Relaxed structures from a DFT study of Al on Si's site in SiC (F-43m)

They can include metastable forms and reference structures, such as a clean host or a free molecule. Learned potentials proposed many of the starting structures, and made any amorphous part.

The perfect supercell (128 C and 128 Si atoms), relaxed in DD-r2SCAN (15.3% exact exchange):
256
Lattice="-8.6887 8.6887 8.6887 8.6887 -8.6887 8.6887 8.6887 8.6887 -8.6887" pbc="T T T"
C 7.602 7.603 -7.602
Si 8.688 6.517 -6.516
Si 6.516 8.689 -6.516
C 7.602 5.43 -5.43
C 5.43 7.603 -5.43
Si 4.344 4.344 -4.344
Si 8.688 4.344 -4.344
Si 6.516 6.516 -4.344
Si 4.344 8.689 -4.344
C 3.258 3.258 -3.258
C 7.602 3.258 -3.258
C 11.946 3.258 -3.258
C 5.43 5.43 -3.258
C 9.774 5.43 -3.258
C 3.258 7.603 -3.258
C 7.602 7.603 -3.258
C 5.43 9.775 -3.258
C 3.258 11.947 -3.258
Si 4.344 2.172 -2.172
Si 8.688 2.172 -2.172
Si 13.032 2.172 -2.172
Si 2.172 4.344 -2.172
Si 6.516 4.344 -2.172
Si 10.86 4.344 -2.172
Si 4.344 6.516 -2.172
Si 8.688 6.517 -2.172
Si 2.172 8.689 -2.172
Si 6.516 8.689 -2.172
Si 4.344 10.861 -2.172
Si 2.172 13.033 -2.172
C 3.258 1.086 -1.086
C 7.602 1.086 -1.086
C 11.946 1.086 -1.086
C 1.085 3.258 -1.086
C 5.43 3.258 -1.086
C 9.774 3.258 -1.086
C 3.258 5.43 -1.086
C 7.602 5.43 -1.086
C 1.085 7.603 -1.086
C 5.43 7.603 -1.086
C 3.258 9.775 -1.086
C 1.085 11.947 -1.086
Si -0.001 0 0
Si 4.344 0 0
Si 8.688 0 0
Si 13.032 0 0
Si 2.172 2.172 0
Si 6.516 2.172 0
Si 10.86 2.172 0
Si -0.001 4.344 0
Si 4.344 4.344 0
Si 8.688 4.344 0
Si 2.172 6.516 0
Si 6.516 6.516 0
Si -0.001 8.689 0
Si 4.344 8.689 0
Si 2.172 10.861 0
Si -0.001 13.033 0
C 3.258 -1.086 1.086
C 7.602 -1.086 1.086
C 11.946 -1.086 1.086
C 1.086 1.086 1.086
C 5.43 1.086 1.086
C 9.774 1.086 1.086
C 14.119 1.086 1.086
C -1.087 3.258 1.086
C 3.258 3.258 1.086
C 7.602 3.258 1.086
C 11.946 3.258 1.086
C 1.085 5.43 1.086
C 5.43 5.43 1.086
C 9.774 5.43 1.086
C -1.087 7.603 1.086
C 3.258 7.603 1.086
C 7.602 7.603 1.086
C 1.085 9.775 1.086
C 5.43 9.775 1.086
C -1.087 11.947 1.086
C 3.258 11.947 1.086
C 1.086 14.119 1.086
Si 4.344 -2.172 2.172
Si 8.688 -2.172 2.172
Si 13.032 -2.172 2.172
Si 2.172 0 2.172
Si 6.516 0 2.172
Si 10.86 0 2.172
Si -0.001 2.172 2.172
Si 4.344 2.172 2.172
Si 8.688 2.172 2.172
Si 13.032 2.172 2.172
Si -2.173 4.344 2.172
Si 2.172 4.344 2.172
Si 6.516 4.344 2.172
Si 10.86 4.344 2.172
Si -0.001 6.516 2.172
Si 4.344 6.516 2.172
Si 8.688 6.516 2.172
Si -2.173 8.689 2.172
Si 2.172 8.689 2.172
Si 6.516 8.689 2.172
Si -0.001 10.861 2.172
Si 4.344 10.861 2.172
Si -2.173 13.033 2.172
Si 2.172 13.033 2.172
C 3.258 -3.258 3.258
C 7.602 -3.258 3.258
C 11.946 -3.258 3.258
C 1.086 -1.086 3.258
C 5.43 -1.086 3.258
C 9.774 -1.086 3.258
C -1.087 1.086 3.258
C 3.258 1.086 3.258
C 7.602 1.086 3.258
C 11.946 1.086 3.259
C -3.259 3.258 3.258
C 1.085 3.258 3.258
C 5.43 3.258 3.259
C 9.774 3.258 3.259
C -1.087 5.43 3.258
C 3.258 5.43 3.259
C 7.602 5.43 3.259
C -3.259 7.603 3.258
C 1.085 7.603 3.258
C 5.43 7.603 3.259
C -1.087 9.775 3.258
C 3.258 9.775 3.258
C -3.259 11.947 3.258
C 1.086 11.947 3.258
Si 4.344 -4.344 4.345
Si 8.688 -4.344 4.345
Si 2.172 -2.172 4.345
Si 6.516 -2.172 4.345
Si 10.86 -2.172 4.345
Si -0.001 0 4.345
Si 4.344 0 4.345
Si 8.688 0 4.345
Si -2.173 2.172 4.345
Si 2.172 2.172 4.345
Si 6.516 2.172 4.345
Si 10.86 2.172 4.345
Si -4.345 4.344 4.345
Si -0.001 4.344 4.345
Si 4.344 4.344 4.345
Si 8.688 4.344 4.345
Si -2.173 6.516 4.345
Si 2.172 6.516 4.345
Si 6.516 6.516 4.345
Si -4.345 8.689 4.345
Si -0.001 8.689 4.345
Si 4.344 8.689 4.345
Si -2.173 10.861 4.345
Si 2.172 10.861 4.345
C 7.602 -5.43 5.431
C 5.43 -3.258 5.431
C 9.774 -3.258 5.431
C 3.258 -1.086 5.431
C 7.602 -1.086 5.431
C 1.086 1.086 5.431
C 5.43 1.086 5.431
C 9.774 1.086 5.431
C -1.087 3.258 5.431
C 3.258 3.258 5.431
C 7.602 3.258 5.431
C -3.259 5.43 5.431
C 1.086 5.43 5.431
C 5.43 5.43 5.431
C 9.774 5.43 5.431
C -5.431 7.603 5.431
C -1.087 7.603 5.431
C 3.258 7.603 5.431
C 7.602 7.603 5.431
C -3.259 9.775 5.431
C 1.086 9.775 5.431
C 5.43 9.775 5.431
Si 8.688 -6.516 6.517
Si 6.516 -4.344 6.517
Si 4.344 -2.172 6.517
Si 8.688 -2.172 6.517
Si 2.172 0 6.517
Si 6.516 0 6.517
Si -0.001 2.172 6.517
Si 4.344 2.172 6.517
Si 8.688 2.172 6.517
Si -2.173 4.344 6.517
Si 2.172 4.344 6.517
Si 6.516 4.344 6.517
Si -4.345 6.516 6.517
Si -0.001 6.516 6.517
Si 4.344 6.516 6.517
Si 8.688 6.516 6.517
Si -6.517 8.689 6.517
Si -2.173 8.689 6.517
Si 2.172 8.689 6.517
Si 6.516 8.689 6.517
C 7.602 -7.603 7.603
C 5.43 -5.43 7.603
C 3.258 -3.258 7.603
C 7.602 -3.258 7.603
C 1.086 -1.086 7.603
C 5.43 -1.086 7.603
C -1.087 1.086 7.603
C 3.258 1.086 7.603
C 7.602 1.086 7.603
C -3.259 3.258 7.603
C 1.086 3.258 7.603
C 5.43 3.258 7.603
C -5.431 5.43 7.603
C -1.087 5.43 7.603
C 3.258 5.43 7.603
C 7.602 5.43 7.603
C -7.603 7.603 7.603
C -3.259 7.603 7.603
C 1.086 7.602 7.603
C 5.43 7.603 7.603
Si 6.516 -6.517 8.689
Si 4.344 -4.344 8.689
Si 2.172 -2.172 8.689
Si 6.516 -2.172 8.689
Si -0.001 0 8.689
Si 4.344 0 8.689
Si -2.173 2.172 8.689
Si 2.172 2.172 8.689
Si 6.516 2.172 8.689
Si -4.345 4.344 8.689
Si -0.001 4.344 8.689
Si 4.344 4.344 8.689
Si -6.517 6.516 8.689
Si -2.173 6.516 8.689
Si 2.172 6.516 8.689
Si 6.516 6.517 8.689
C 5.43 -3.258 9.775
C 3.258 -1.086 9.775
C 1.086 1.086 9.775
C 5.43 1.086 9.775
C -1.087 3.258 9.775
C 3.258 3.258 9.775
C -3.259 5.43 9.775
C 1.086 5.43 9.775
C 5.43 5.43 9.775
Si 4.344 -2.172 10.861
Si 2.172 0 10.861
Si -0.001 2.172 10.861
Si 4.344 2.172 10.861
Si -2.173 4.344 10.861
Si 2.172 4.344 10.861
C 3.258 -3.258 11.947
C 1.086 -1.086 11.947
C -1.087 1.086 11.947
C 3.258 1.086 11.947
C -3.259 3.258 11.947
C 1.085 3.258 11.947
Si 2.172 -2.172 13.033
Si -0.001 0 13.033
Si -2.173 2.172 13.033
Si 2.172 2.172 13.033
C 1.085 1.086 14.119

A periodic cell (1 Al, 128 C and 127 Si atoms, net moment 1 μB), relaxed in DD-r2SCAN (15.3% exact exchange):
256
Lattice="-8.6887 8.6887 8.6887 8.6887 -8.6887 8.6887 8.6887 8.6887 -8.6887" pbc="T T T"
C 7.601 7.602 -7.602
Si 8.685 6.515 -6.513
Si 6.516 8.689 -6.516
C 7.599 5.429 -5.428
C 11.945 5.416 -5.415
C 5.429 7.603 -5.431
C 9.759 7.602 -5.415
C 7.6 9.775 -5.429
Si 8.687 4.344 -4.344
Si 13.031 4.338 -4.339
Si 6.514 6.517 -4.344
Si 10.857 6.514 -4.343
Si 4.344 8.689 -4.344
Si 8.681 8.688 -4.339
Si 6.515 10.86 -4.345
C 7.601 3.258 -3.258
C 11.946 3.253 -3.253
C 5.429 5.432 -3.26
C 9.772 5.429 -3.255
C 3.257 7.602 -3.258
C 7.596 7.603 -3.253
C 5.429 9.775 -3.257
C 3.257 11.948 -3.257
Si 13.032 2.17 -2.17
Si 6.515 4.346 -2.176
Si 10.861 4.344 -2.173
Si 4.343 6.516 -2.172
Si 8.687 6.518 -2.173
Si 2.173 8.687 -2.17
Si 6.513 8.689 -2.17
Si 4.344 10.861 -2.171
Si 2.174 13.036 -2.169
C 11.946 1.085 -1.085
C 3.214 1.15 -1.129
C 5.429 3.263 -1.09
C 9.775 3.258 -1.087
C 14.118 3.258 -1.085
C 3.256 5.43 -1.086
C 7.601 5.432 -1.087
C 1.085 7.602 -1.085
C 5.428 7.602 -1.085
C 3.257 9.775 -1.085
C 7.601 9.775 -1.085
C 1.086 11.948 -1.085
Si 0.001 0.001 0.002
Si 8.687 -0.001 -0.001
Si 13.032 0 0
Si 2.161 2.178 -0.012
Si 6.525 2.181 -0.019
Si 10.86 2.172 0
Si 4.342 4.344 -0.001
Si 8.694 4.35 -0.007
Si 2.171 6.516 0
Si 6.515 6.517 0
Si -0.001 8.689 0.001
Si 4.343 8.688 0.001
Si 2.172 10.861 0.001
Si 2.17 15.204 0.013
C 11.946 -1.085 1.085
C 1.085 1.087 1.087
C 9.774 1.086 1.086
C 14.118 1.085 1.086
C 3.252 3.263 1.086
C 7.612 3.269 1.091
C 11.946 3.258 1.086
C 1.083 5.432 1.086
C 5.429 5.431 1.086
C 9.776 5.432 1.087
C -1.088 7.603 1.086
C 3.258 7.602 1.085
C 7.601 7.602 1.086
C 1.085 9.775 1.086
C 5.429 9.775 1.086
C 3.257 11.947 1.087
C 1.076 14.111 1.09
C 3.214 -1.129 1.151
C 5.511 1.168 1.168
Si 13.032 -2.17 2.171
Si 2.161 -0.013 2.179
Si 6.524 -0.02 2.182
Si 10.86 -0.001 2.173
Si -0.001 2.171 2.171
Si 4.323 2.181 2.182
Si 8.691 2.171 2.171
Si 13.032 2.171 2.171
Si -2.173 4.344 2.172
Si 2.167 4.346 2.172
Si 6.514 4.348 2.171
Si 10.862 4.346 2.172
Si -0.001 6.517 2.172
Si 4.343 6.517 2.173
Si 8.689 6.519 2.172
Si -2.173 8.689 2.173
Si 2.173 8.689 2.171
Si 6.514 8.689 2.171
Si -0.002 10.86 2.173
Si 4.343 10.862 2.173
Si -2.174 13.032 2.173
Si 2.17 13.031 2.176
C 7.601 -3.259 3.259
C 11.946 -3.254 3.254
C 5.429 -1.091 3.263
C 9.775 -1.087 3.259
C 3.252 1.086 3.263
C 7.612 1.09 3.269
C 11.946 1.086 3.259
C 1.084 3.258 3.259
C 5.433 3.269 3.269
C 9.775 3.26 3.26
C 14.118 3.256 3.256
C -1.086 5.429 3.256
C 3.256 5.432 3.258
C 7.603 5.432 3.26
C -3.259 7.602 3.259
C 1.089 7.603 3.254
C 5.429 7.602 3.259
C -1.087 9.775 3.258
C 3.258 9.775 3.258
C 7.599 9.775 3.256
C 1.084 11.944 3.26
C 5.429 11.946 3.259
Si 8.687 -4.345 4.344
Si 13.031 -4.339 4.339
Si 6.515 -2.177 4.347
Si 10.861 -2.173 4.344
Si 4.342 -0.001 4.344
Si 2.167 2.172 4.347
Si 6.514 2.171 4.348
Si 10.862 2.171 4.346
Si -0.001 4.344 4.344
Si 8.688 4.345 4.346
Si 13.033 4.342 4.342
Si -2.17 6.515 4.343
Si 2.17 6.518 4.344
Si 6.514 6.519 4.346
Si -4.344 8.69 4.347
Si 0.004 8.688 4.339
Si 4.343 8.689 4.345
Si 8.685 8.69 4.342
Si -2.175 10.86 4.345
Si 2.172 10.86 4.345
Si 6.515 10.861 4.344
Si 8.694 -0.008 4.351
Si 4.335 4.35 4.351
C 7.599 -5.429 5.43
C 11.945 -5.416 5.417
C 5.429 -3.26 5.433
C 9.772 -3.256 5.429
C 3.256 -1.087 5.431
C 7.601 -1.087 5.432
C 1.083 1.085 5.433
C 5.429 1.086 5.431
C 9.776 1.087 5.433
C -1.086 3.256 5.43
C 3.256 3.258 5.432
C 7.603 3.26 5.433
C -3.256 5.422 5.422
C 1.088 5.429 5.429
C 5.43 5.432 5.433
C 9.776 5.432 5.433
C -5.428 7.606 5.435
C -1.073 7.602 5.417
C 3.257 7.603 5.431
C 7.602 7.603 5.432
C -3.258 9.776 5.431
C 1.087 9.774 5.429
C 5.429 9.774 5.431
Si 8.685 -6.513 6.516
Si 6.514 -4.344 6.518
Si 10.857 -4.343 6.514
Si 4.343 -2.172 6.516
Si 8.687 -2.173 6.518
Si 2.171 0 6.516
Si 6.515 -0.001 6.518
Si -0.001 2.171 6.518
Si 4.343 2.172 6.518
Si 8.689 2.171 6.519
Si -2.17 4.342 6.516
Si 2.17 4.344 6.518
Si 6.514 4.346 6.519
Si -4.333 6.515 6.516
Si 0 6.514 6.514
Si 4.341 6.519 6.519
Si 8.69 6.519 6.52
Si -2.167 8.676 6.507
Si 2.17 8.689 6.517
Si 6.516 8.69 6.518
Si -4.358 10.867 6.507
Si 0.001 10.86 6.512
C 7.601 -7.602 7.603
C 9.759 -5.416 7.602
C 3.257 -3.258 7.603
C 7.597 -3.254 7.604
C 1.085 -1.086 7.603
C 5.428 -1.085 7.603
C 3.258 1.085 7.603
C 7.601 1.086 7.603
C -3.259 3.258 7.603
C 1.089 3.253 7.604
C 5.429 3.258 7.603
C -5.428 5.435 7.606
C -1.073 5.416 7.602
C 3.257 5.43 7.603
C 7.602 5.431 7.603
C -7.599 7.606 7.606
C -3.195 7.56 7.56
C 1.085 7.602 7.602
C 5.43 7.603 7.603
C -1.083 9.774 7.598
Si 6.516 -6.517 8.689
Si 4.344 -4.344 8.689
Si 8.681 -4.339 8.688
Si 2.173 -2.17 8.687
Si 6.513 -2.17 8.689
Si -0.001 0.001 8.689
Si 4.343 0 8.689
Si -2.173 2.173 8.689
Si 2.173 2.17 8.689
Si 6.514 2.171 8.69
Si -4.344 4.346 8.691
Si 0.004 4.338 8.688
Si 4.343 4.345 8.69
Si 8.685 4.342 8.69
Si -2.167 6.507 8.676
Si 2.17 6.516 8.689
Si 6.516 6.517 8.69
Al -4.373 8.661 8.661
C 7.6 -5.43 9.775
C 5.429 -3.258 9.775
C 3.257 -1.086 9.776
C 1.085 1.085 9.775
C 5.429 1.085 9.775
C -1.087 3.257 9.775
C 3.258 3.258 9.775
C 7.599 3.256 9.775
C -3.259 5.43 9.776
C 1.087 5.429 9.775
C 5.429 5.431 9.775
C -1.083 7.598 9.775
Si 4.344 -2.171 10.862
Si 2.172 0.001 10.862
Si -0.002 2.172 10.861
Si 4.343 2.172 10.862
Si -2.175 4.344 10.86
Si 2.172 4.345 10.86
Si -4.358 6.507 10.867
Si 0.001 6.512 10.861
C 3.257 -3.258 11.948
C 1.086 -1.086 11.948
C 3.257 1.086 11.947
C 1.084 3.26 11.945
C 5.429 3.259 11.946
Si 2.174 -2.169 13.036
Si 2.17 2.176 13.031
C 1.076 1.089 14.111
Si 2.17 0.013 15.204

A periodic cell (1 Al, 128 C and 127 Si atoms, charge -1), relaxed in DD-r2SCAN (15.3% exact exchange):
256
Lattice="-8.6887 8.6887 8.6887 8.6887 -8.6887 8.6887 8.6887 8.6887 -8.6887" pbc="T T T"
C 7.602 7.602 -7.602
Si 8.688 6.514 -6.513
Si 6.518 8.688 -6.517
C 7.599 5.428 -5.428
C 11.945 5.417 -5.417
C 5.429 7.603 -5.43
C 9.761 7.602 -5.417
Si 8.685 4.342 -4.341
Si 13.03 4.341 -4.341
Si 6.514 6.515 -4.342
Si 10.857 6.514 -4.344
Si 4.343 8.689 -4.344
Si 8.684 8.686 -4.341
Si 4.346 13.03 -4.347
C 7.6 3.257 -3.257
C 11.946 3.254 -3.253
C 5.429 5.431 -3.258
C 9.772 5.428 -3.255
C 3.257 7.602 -3.258
C 7.597 7.603 -3.253
C 5.429 9.775 -3.258
C 3.258 11.947 -3.258
Si 4.327 2.171 -2.171
Si 8.683 2.168 -2.168
Si 13.032 2.17 -2.17
Si 6.512 4.339 -2.168
Si 10.859 4.342 -2.171
Si 4.343 6.514 -2.171
Si 8.686 6.515 -2.171
Si 2.173 8.689 -2.17
Si 6.514 8.688 -2.17
Si 4.344 10.863 -2.171
Si 2.175 13.038 -2.168
C 3.205 1.138 -1.137
C 7.601 1.086 -1.085
C 11.946 1.085 -1.084
C 5.429 3.257 -1.085
C 9.774 3.258 -1.085
C 3.257 5.43 -1.086
C 7.601 5.431 -1.085
C 1.085 7.602 -1.085
C 5.428 7.602 -1.084
C 3.258 9.775 -1.084
C 1.085 11.947 -1.085
Si 0.006 0 0.001
Al 4.343 0 0
Si 8.681 0 0
Si 13.032 0 0.001
Si 2.172 2.171 -0.016
Si 6.515 2.171 0.017
Si 10.858 2.172 0.001
Si 4.343 4.338 0.001
Si 8.691 4.348 0.003
Si 2.172 6.514 0
Si 6.515 6.514 0.001
Si -0.001 8.689 0
Si 4.343 8.689 0.001
Si 2.172 10.863 0.001
Si -0.004 13.03 0.003
C 3.205 -1.138 1.138
C 7.601 -1.086 1.086
C 11.945 -1.085 1.085
C 1.086 1.086 1.086
C 5.481 1.138 1.138
C 9.773 1.086 1.087
C 14.118 1.085 1.086
C -1.087 3.258 1.086
C 3.257 3.257 1.086
C 7.614 3.271 1.087
C 11.946 3.258 1.086
C 1.085 5.431 1.086
C 5.43 5.43 1.087
C 9.778 5.435 1.086
C -1.087 7.603 1.087
C 3.258 7.602 1.085
C 7.601 7.602 1.086
C 1.085 9.775 1.086
C 5.428 9.775 1.085
C 3.257 11.947 1.087
C 1.072 14.106 1.087
Si 4.327 -2.171 2.172
Si 8.683 -2.169 2.169
Si 13.032 -2.17 2.171
Si 2.172 -0.016 2.172
Si 6.515 0.016 2.172
Si 10.858 0.001 2.172
Si 0.004 2.169 2.169
Si 4.36 2.171 2.172
Si 8.687 2.175 2.175
Si 13.032 2.17 2.171
Si -2.172 4.342 2.172
Si 2.175 4.339 2.169
Si 6.518 4.344 2.175
Si 10.861 4.346 2.174
Si 0.001 6.515 2.172
Si 4.344 6.514 2.172
Si 8.689 6.517 2.174
Si -2.174 8.688 2.175
Si 2.173 8.688 2.171
Si 6.514 8.689 2.171
Si -0.003 10.86 2.174
Si 4.343 10.863 2.172
Si -2.174 13.031 2.174
Si 2.169 13.033 2.175
C 7.6 -3.257 3.258
C 11.946 -3.254 3.254
C 5.429 -1.086 3.258
C 9.774 -1.086 3.259
C -1.087 1.086 3.259
C 3.257 1.086 3.258
C 7.614 1.087 3.272
C 11.946 1.086 3.259
C 1.086 3.257 3.258
C 5.43 3.271 3.272
C 9.777 3.26 3.261
C 14.118 3.254 3.254
C -1.085 5.428 3.256
C 3.257 5.431 3.259
C 7.604 5.433 3.261
C -3.259 7.602 3.259
C 1.089 7.603 3.254
C 5.429 7.602 3.259
C -1.087 9.774 3.258
C 3.257 9.775 3.259
C 7.597 9.775 3.254
C -3.26 11.947 3.258
C 1.083 11.944 3.261
Si 8.685 -4.342 4.342
Si 13.03 -4.341 4.341
Si 6.512 -2.169 4.34
Si 10.859 -2.171 4.343
Si 4.343 0 4.338
Si 8.691 0.002 4.348
Si -2.172 2.171 4.343
Si 2.175 2.169 4.34
Si 6.518 2.175 4.344
Si 10.861 2.173 4.347
Si 0.001 4.342 4.342
Si 4.345 4.348 4.348
Si 8.69 4.347 4.347
Si -2.171 6.514 4.345
Si 2.172 6.515 4.343
Si 6.516 6.517 4.347
Si 0.002 8.686 4.341
Si 4.343 8.689 4.345
Si 8.684 8.691 4.342
Si -2.177 10.857 4.35
Si 2.17 10.86 4.347
Si -4.345 8.689 4.351
C 7.599 -5.428 5.429
C 11.945 -5.417 5.418
C 5.429 -3.258 5.431
C 9.771 -3.255 5.429
C 3.257 -1.087 5.431
C 7.601 -1.086 5.431
C 1.085 1.086 5.431
C 5.43 1.087 5.431
C 9.778 1.086 5.435
C -1.085 3.255 5.429
C 3.258 3.258 5.431
C 7.604 3.26 5.434
C -3.259 5.417 5.418
C 1.088 5.428 5.429
C 5.429 5.435 5.435
C 9.775 5.431 5.432
C -5.431 7.603 5.432
C -1.074 7.602 5.418
C 3.257 7.603 5.431
C 7.601 7.603 5.431
C -3.26 9.774 5.432
C 1.085 9.774 5.431
C 5.429 9.774 5.431
Si 8.688 -6.514 6.514
Si 6.514 -4.342 6.516
Si 10.857 -4.345 6.514
Si 4.343 -2.172 6.515
Si 8.686 -2.171 6.516
Si 2.172 -0.001 6.515
Si 6.515 0.001 6.515
Si 0.001 2.171 6.516
Si 4.344 2.172 6.515
Si 8.689 2.173 6.518
Si -2.171 4.345 6.514
Si 2.172 4.342 6.516
Si 6.516 4.346 6.518
Si -4.329 6.517 6.518
Si -0.001 6.514 6.514
Si 4.344 6.518 6.519
Si 8.692 6.52 6.521
Si -6.517 8.705 6.518
Si -2.174 8.672 6.518
Si 2.169 8.688 6.518
Si 6.518 8.689 6.518
C 7.602 -7.602 7.603
C 5.43 -5.431 7.603
C 9.761 -5.417 7.602
C 3.258 -3.258 7.603
C 7.597 -3.254 7.603
C 1.085 -1.086 7.603
C 5.428 -1.085 7.603
C -1.087 1.086 7.603
C 3.258 1.085 7.603
C 7.601 1.086 7.603
C -3.259 3.259 7.603
C 1.089 3.254 7.603
C 5.429 3.258 7.603
C -5.431 5.431 7.603
C -1.074 5.417 7.602
C 3.257 5.431 7.603
C 7.601 5.43 7.603
C -7.603 7.603 7.603
C -3.207 7.551 7.551
C 1.085 7.602 7.603
C 5.43 7.604 7.604
Si 6.518 -6.517 8.689
Si 4.343 -4.344 8.689
Si 8.684 -4.341 8.687
Si 2.173 -2.17 8.689
Si 6.514 -2.17 8.689
Si -0.001 0 8.689
Si 4.343 0 8.689
Si -2.174 2.174 8.689
Si 2.173 2.17 8.689
Si 6.514 2.17 8.689
Si 0.002 4.341 8.687
Si 4.343 4.344 8.689
Si -4.345 4.351 8.689
Si -6.517 6.517 8.706
Si -2.174 6.517 8.673
Si 2.169 6.517 8.689
Si 6.518 6.517 8.69
C 5.429 -3.258 9.775
C 3.258 -1.085 9.776
C 1.085 1.086 9.775
C 5.428 1.085 9.776
C -1.087 3.258 9.775
C 3.257 3.258 9.775
C 7.597 3.254 9.775
C -3.26 5.431 9.775
C 1.085 5.43 9.775
C 5.429 5.431 9.775
Si 4.344 -2.172 10.864
Si 2.172 0.001 10.864
Si -0.003 2.173 10.86
Si 4.343 2.172 10.863
Si -2.177 4.349 10.858
Si 2.17 4.346 10.86
C 3.258 -3.258 11.947
C 1.085 -1.086 11.947
C 3.257 1.087 11.948
C -3.26 3.258 11.947
C 1.083 3.26 11.944
Si 2.175 -2.169 13.038
Si -2.174 2.173 13.032
Si 2.168 2.175 13.034
C 1.072 1.087 14.107
